Relaxed structures from a DFT study of CH2CHC(O)CCHC adsorbed on Mo(110)

They can include metastable forms and reference structures, such as a clean host or a free molecule. Learned potentials proposed many of the starting structures, and made any amorphous part.

A slab (C6H4Mo64O), relaxed in rev-vdW-DF2 with the first 32 atoms held:
75
Lattice="10.9074 0 0 -3.6358 10.2836 0 0 0 22.5" pbc="T T F"
Mo 0 0 6
Mo 2.727 0 6
Mo 5.454 0 6
Mo 8.181 0 6
Mo -0.909 2.571 6
Mo 1.818 2.571 6
Mo 4.545 2.571 6
Mo 7.272 2.571 6
Mo -1.818 5.142 6
Mo 0.909 5.142 6
Mo 3.636 5.142 6
Mo 6.363 5.142 6
Mo -2.727 7.713 6
Mo 0 7.713 6
Mo 2.727 7.713 6
Mo 5.454 7.713 6
Mo 0.909 1.285 8.226
Mo 3.636 1.285 8.226
Mo 6.363 1.285 8.226
Mo 9.089 1.285 8.226
Mo 0 3.856 8.226
Mo 2.727 3.856 8.226
Mo 5.454 3.856 8.226
Mo 8.181 3.856 8.226
Mo -0.909 6.427 8.226
Mo 1.818 6.427 8.226
Mo 4.545 6.427 8.226
Mo 7.272 6.427 8.226
Mo -1.818 8.998 8.226
Mo 0.909 8.998 8.226
Mo 3.636 8.998 8.226
Mo 6.363 8.998 8.226
Mo 3.669 5.173 10.422
Mo 6.376 5.167 10.431
Mo 2.754 7.735 10.424
Mo 1.825 10.276 10.449
Mo 2.71 0 10.461
Mo 8.164 0.009 10.475
Mo 10.004 2.546 10.466
Mo 1.804 2.569 10.498
Mo 4.552 2.592 10.481
Mo 7.252 2.574 10.484
Mo 0.925 5.131 10.47
Mo 9.086 5.129 10.47
Mo -2.728 7.717 10.465
Mo 0.011 7.699 10.46
Mo 5.462 7.73 10.46
Mo 7.26 10.283 10.468
Mo 4.581 6.433 12.548
Mo 3.63 1.128 12.551
Mo 9.102 1.282 12.598
Mo 8.152 3.846 12.59
Mo 1.797 6.41 12.631
Mo 7.235 6.384 12.611
Mo -1.849 8.951 12.577
Mo 0.91 8.951 12.581
Mo 3.601 8.996 12.586
Mo 6.373 9.015 12.598
Mo 6.328 1.273 12.694
Mo -0.056 3.78 12.65
Mo 5.454 3.771 12.74
Mo 2.84 3.965 12.691
Mo -0.995 6.431 12.711
Mo 0.896 1.316 12.758
C 0.356 5.593 13.942
O 2.514 1.322 14.33
C 1.463 3.459 14.288
C 2.638 2.672 14.55
C 1.455 4.899 14.569
C 5.264 2.58 14.665
C 3.951 3.286 14.741
H 5.203 1.478 14.84
H 6.007 2.999 15.356
H 3.946 4.193 15.352
H 1.976 5.303 15.453

A slab (C6H4Mo64O), relaxed in rev-vdW-DF2 with the first 32 atoms held:
75
Lattice="10.9074 0 0 -3.6358 10.2836 0 0 0 22.5" pbc="T T F"
Mo 0 0 6
Mo 2.727 0 6
Mo 5.454 0 6
Mo 8.181 0 6
Mo -0.909 2.571 6
Mo 1.818 2.571 6
Mo 4.545 2.571 6
Mo 7.272 2.571 6
Mo -1.818 5.142 6
Mo 0.909 5.142 6
Mo 3.636 5.142 6
Mo 6.363 5.142 6
Mo -2.727 7.713 6
Mo 0 7.713 6
Mo 2.727 7.713 6
Mo 5.454 7.713 6
Mo 0.909 1.285 8.226
Mo 3.636 1.285 8.226
Mo 6.363 1.285 8.226
Mo 9.089 1.285 8.226
Mo 0 3.856 8.226
Mo 2.727 3.856 8.226
Mo 5.454 3.856 8.226
Mo 8.181 3.856 8.226
Mo -0.909 6.427 8.226
Mo 1.818 6.427 8.226
Mo 4.545 6.427 8.226
Mo 7.272 6.427 8.226
Mo -1.818 8.998 8.226
Mo 0.909 8.998 8.226
Mo 3.636 8.998 8.226
Mo 6.363 8.998 8.226
Mo 4.535 2.544 10.446
Mo -1.807 5.178 10.449
Mo -2.701 7.758 10.407
Mo 1.806 10.245 10.425
Mo 2.731 0.004 10.461
Mo 8.171 0.011 10.499
Mo 10.887 0.024 10.461
Mo 1.809 2.571 10.457
Mo 7.288 2.578 10.475
Mo 9.984 2.59 10.48
Mo 0.911 5.144 10.465
Mo 3.652 5.128 10.476
Mo 6.377 5.13 10.455
Mo 0.007 7.694 10.451
Mo 2.75 7.69 10.485
Mo 5.465 7.706 10.476
Mo 0.895 1.292 12.617
Mo 3.601 1.28 12.621
Mo 2.684 3.835 12.617
Mo -0.04 3.857 12.601
Mo -0.897 6.427 12.598
Mo 1.855 6.408 12.602
Mo 7.361 6.525 12.599
Mo 3.725 8.918 12.622
Mo -1.826 9.01 12.571
Mo 0.916 8.992 12.597
Mo 6.364 9.007 12.618
Mo 6.333 1.218 12.654
Mo 5.301 3.759 12.665
Mo 8.119 3.839 12.678
Mo 4.605 6.371 12.679
Mo 9.197 1.223 12.834
C 6.527 5.09 13.787
C 6.771 2.709 14.196
C 5.006 0.276 14.427
C 6.473 0.273 14.672
C 7.308 1.437 14.701
C 6.872 4.035 14.706
H 0.974 9.526 14.677
O 8.637 1.302 14.813
H 4.398 0.992 15.018
H 3.312 9.603 14.981
H 7.193 4.216 15.742

A slab (C6H4Mo64O), relaxed in rev-vdW-DF2 with the first 32 atoms held:
75
Lattice="10.9074 0 0 -3.6358 10.2836 0 0 0 22.5" pbc="T T F"
Mo 0 0 6
Mo 2.727 0 6
Mo 5.454 0 6
Mo 8.181 0 6
Mo -0.909 2.571 6
Mo 1.818 2.571 6
Mo 4.545 2.571 6
Mo 7.272 2.571 6
Mo -1.818 5.142 6
Mo 0.909 5.142 6
Mo 3.636 5.142 6
Mo 6.363 5.142 6
Mo -2.727 7.713 6
Mo 0 7.713 6
Mo 2.727 7.713 6
Mo 5.454 7.713 6
Mo 0.909 1.285 8.226
Mo 3.636 1.285 8.226
Mo 6.363 1.285 8.226
Mo 9.089 1.285 8.226
Mo 0 3.856 8.226
Mo 2.727 3.856 8.226
Mo 5.454 3.856 8.226
Mo 8.181 3.856 8.226
Mo -0.909 6.427 8.226
Mo 1.818 6.427 8.226
Mo 4.545 6.427 8.226
Mo 7.272 6.427 8.226
Mo -1.818 8.998 8.226
Mo 0.909 8.998 8.226
Mo 3.636 8.998 8.226
Mo 6.363 8.998 8.226
Mo 3.669 5.138 10.43
Mo -1.809 5.166 10.412
Mo 0.954 5.155 10.436
Mo 4.517 10.257 10.44
Mo 2.714 0.01 10.485
Mo 7.276 2.524 10.479
Mo 1.805 2.577 10.488
Mo 4.547 2.574 10.494
Mo 9.978 2.563 10.481
Mo 6.383 5.133 10.475
Mo -0.003 7.715 10.464
Mo 2.722 7.705 10.47
Mo 5.46 7.702 10.452
Mo 8.171 7.72 10.457
Mo 1.793 10.275 10.462
Mo 7.254 10.279 10.458
Mo 3.724 1.239 12.641
Mo -0.061 3.943 12.591
Mo 5.412 3.855 12.63
Mo -0.891 6.446 12.564
Mo 1.821 6.408 12.582
Mo 4.535 6.375 12.596
Mo 7.223 6.432 12.649
Mo -1.816 8.979 12.61
Mo 0.899 9.017 12.619
Mo 3.633 8.963 12.554
Mo 6.371 8.984 12.604
Mo 0.926 1.234 12.67
Mo 9.126 1.169 12.719
Mo 6.356 1.315 12.693
Mo 2.688 3.822 12.719
Mo 8.133 3.942 12.688
C 1.302 2.949 13.954
C 9.762 2.614 14.203
O 7.759 1.43 14.404
C 8.358 2.673 14.613
C 0.093 3.158 14.714
C 8.034 5.167 14.656
C 7.533 3.808 14.86
H 7.29 5.946 14.94
H -1.88 5.406 15.056
H 6.493 3.635 15.17
H 0.103 3.773 15.626

A slab (C6H4Mo64O), relaxed in rev-vdW-DF2 with the first 32 atoms held:
75
Lattice="10.9074 0 0 -3.6358 10.2836 0 0 0 22.5" pbc="T T F"
Mo 0 0 6
Mo 2.727 0 6
Mo 5.454 0 6
Mo 8.181 0 6
Mo -0.909 2.571 6
Mo 1.818 2.571 6
Mo 4.545 2.571 6
Mo 7.272 2.571 6
Mo -1.818 5.142 6
Mo 0.909 5.142 6
Mo 3.636 5.142 6
Mo 6.363 5.142 6
Mo -2.727 7.713 6
Mo 0 7.713 6
Mo 2.727 7.713 6
Mo 5.454 7.713 6
Mo 0.909 1.285 8.226
Mo 3.636 1.285 8.226
Mo 6.363 1.285 8.226
Mo 9.089 1.285 8.226
Mo 0 3.856 8.226
Mo 2.727 3.856 8.226
Mo 5.454 3.856 8.226
Mo 8.181 3.856 8.226
Mo -0.909 6.427 8.226
Mo 1.818 6.427 8.226
Mo 4.545 6.427 8.226
Mo 7.272 6.427 8.226
Mo -1.818 8.998 8.226
Mo 0.909 8.998 8.226
Mo 3.636 8.998 8.226
Mo 6.363 8.998 8.226
Mo 9.994 2.535 10.446
Mo 3.637 5.153 10.444
Mo 5.453 7.71 10.439
Mo 2.735 7.758 10.427
Mo 7.276 10.248 10.415
Mo 2.725 0.003 10.489
Mo 5.439 0.024 10.464
Mo 8.178 0.009 10.464
Mo 1.806 2.585 10.478
Mo 4.525 2.581 10.484
Mo 7.269 2.573 10.466
Mo -1.809 5.125 10.464
Mo 6.365 5.144 10.46
Mo 0.91 5.151 10.488
Mo -2.713 7.706 10.455
Mo 0.017 7.716 10.501
Mo 0.892 1.248 12.649
Mo 6.326 1.306 12.608
Mo 9.095 1.3 12.596
Mo 8.205 3.825 12.597
Mo 5.463 3.866 12.608
Mo 7.234 6.425 12.595
Mo 1.946 6.471 12.626
Mo 4.566 6.452 12.593
Mo 3.669 9.036 12.555
Mo 6.36 9.019 12.569
Mo 3.651 1.26 12.656
Mo -0.031 3.883 12.676
Mo 2.791 3.918 12.697
Mo -1.048 6.469 12.718
Mo -1.855 8.989 12.668
Mo 0.879 9.01 12.68
C 1.438 2.723 13.911
C 1.243 5.136 14.22
O 1.252 7.522 14.361
C 0.53 6.379 14.609
C 1.022 3.822 14.739
C -1.717 7.535 14.725
H -1.314 8.552 14.936
C -0.831 6.414 14.977
H 8.186 7.407 15.146
H -1.264 5.483 15.349
H 0.54 3.671 15.717

A slab (C6H4Mo64O), relaxed in rev-vdW-DF2 with the first 32 atoms held:
75
Lattice="10.9074 0 0 -3.6358 10.2836 0 0 0 22.5" pbc="T T F"
Mo 0 0 6
Mo 2.727 0 6
Mo 5.454 0 6
Mo 8.181 0 6
Mo -0.909 2.571 6
Mo 1.818 2.571 6
Mo 4.545 2.571 6
Mo 7.272 2.571 6
Mo -1.818 5.142 6
Mo 0.909 5.142 6
Mo 3.636 5.142 6
Mo 6.363 5.142 6
Mo -2.727 7.713 6
Mo 0 7.713 6
Mo 2.727 7.713 6
Mo 5.454 7.713 6
Mo 0.909 1.285 8.226
Mo 3.636 1.285 8.226
Mo 6.363 1.285 8.226
Mo 9.089 1.285 8.226
Mo 0 3.856 8.226
Mo 2.727 3.856 8.226
Mo 5.454 3.856 8.226
Mo 8.181 3.856 8.226
Mo -0.909 6.427 8.226
Mo 1.818 6.427 8.226
Mo 4.545 6.427 8.226
Mo 7.272 6.427 8.226
Mo -1.818 8.998 8.226
Mo 0.909 8.998 8.226
Mo 3.636 8.998 8.226
Mo 6.363 8.998 8.226
Mo 3.661 5.145 10.438
Mo 6.384 5.167 10.426
Mo -0.937 10.26 10.448
Mo 8.153 0.016 10.47
Mo 1.821 2.549 10.478
Mo 4.556 2.55 10.474
Mo -0.902 2.561 10.468
Mo 7.259 2.577 10.473
Mo 0.918 5.129 10.467
Mo 9.086 5.139 10.47
Mo -2.727 7.716 10.468
Mo -0.008 7.705 10.463
Mo 2.724 7.705 10.454
Mo 5.448 7.718 10.471
Mo 1.818 10.275 10.454
Mo 7.257 10.256 10.45
Mo 3.697 1.208 12.617
Mo 9.065 1.305 12.575
Mo 8.207 3.83 12.627
Mo 2.684 3.858 12.632
Mo 5.458 3.962 12.607
Mo -0.891 6.408 12.599
Mo 1.821 6.42 12.595
Mo 7.239 6.427 12.624
Mo 4.482 6.452 12.591
Mo -1.829 9.014 12.608
Mo 0.896 8.99 12.597
Mo 3.609 9.031 12.595
Mo 6.381 8.995 12.598
Mo 0.933 1.298 12.679
Mo -0.088 3.893 12.709
Mo 6.416 1.256 12.885
C 1.307 2.897 13.975
C 3.687 2.529 14.32
C 6.903 4.621 14.45
O 5.971 1.829 14.739
C 5.085 2.853 14.679
C 2.477 3.103 14.799
H 7.724 3.95 14.829
C 5.534 4.207 14.824
H 7.117 5.661 14.806
H 4.849 4.948 15.243
H 2.449 3.771 15.673
